Relaxed structures from a DFT study of gaseous MnBr(CO)3; name: bromotricarbonylmanganese

They can include metastable forms and fragments. An ion may have rearranged or come apart. Learned potentials proposed many of the starting structures.

The neutral form of MnBr(CO)3 (1 Br, 3 C, 1 Mn and 3 O atoms, singlet), relaxed in ωB97X-D3(BJ):
8
pbc="F F F"
Mn 0.321 -0.547 -0.358
Br 1.308 -2.287 -1.407
C 0.81 1.193 -0.498
O 1.133 2.278 -0.599
C 0.216 -0.396 1.444
O 0.161 -0.321 2.577
C -1.426 -0.093 -0.522
O -2.525 0.173 -0.638

The cation of MnBr(CO)3 (1 Br, 3 C, 1 Mn and 3 O atoms, charge +1, sextet), relaxed in ωB97X-D3(BJ):
8
pbc="F F F"
Mn 0.234 -0.322 -0.097
Br 1.546 -2.132 -0.624
C 1.252 1.633 -0.746
O 1.84 2.512 -1.099
C -0.118 -0.239 2.172
O -0.216 -0.304 3.28
C -1.798 -0.48 -1.16
O -2.74 -0.668 -1.725

The anion of MnBr(CO)3 (1 Br, 3 C, 1 Mn and 3 O atoms, charge -1, doublet), relaxed in ωB97X-D3(BJ):
8
pbc="F F F"
Mn 0.365 -0.49 -0.33
Br 1.353 -2.453 -1.252
C 0.646 1.249 -0.495
O 0.84 2.386 -0.612
C 0.394 -0.309 1.46
O 0.307 -0.155 2.604
C -1.385 -0.218 -0.64
O -2.52 -0.009 -0.735
